Relaxed surfaces of CoSb2 (P21/c)

Miller indices refer to the conventional cell with roughly a = 6.5 Å, b = 6.4 Å, c = 6.5 Å, beta = 117.7°. A slab's termination, or an adsorbate's site, needn't be the most stable one. Unless it was free, the lattice is the bulk crystal's, which may come from another functional.

A (100) slab with CO added as an adsorbate (CCo8OSb16), relaxed in RPBE with the first 16 atoms held:
26
Lattice="6.4633 0 0 0 6.6222 0 0 0 24.2917" pbc="T T F"
Sb 4.201 1.503 6.038
Sb 5.494 4.814 6.038
Co 6.394 2.556 6.743
Co 3.3 5.867 6.743
Sb 0.953 0.256 6.951
Sb 2.278 3.567 6.951
Sb 4.189 0.064 8.899
Sb 5.506 3.375 8.899
Co 0.029 1.05 9.299
Co 3.202 4.361 9.299
Sb 2.326 2.023 10.031
Sb 0.906 5.334 10.031
Sb 5.558 1.288 11.761
Sb 4.137 4.599 11.761
Co 3.261 2.261 12.492
Co 6.434 5.572 12.492
Sb 2.283 6.535 12.896
Sb 0.946 3.241 12.995
Sb 5.549 6.496 14.728
Sb 4.141 3.114 14.771
Co 3.196 0.795 14.997
Co 0.014 4.184 15.269
Sb 1.027 1.784 15.815
Sb 2.395 5.171 15.846
C 6.05 4.399 16.949
O 5.776 4.51 18.076
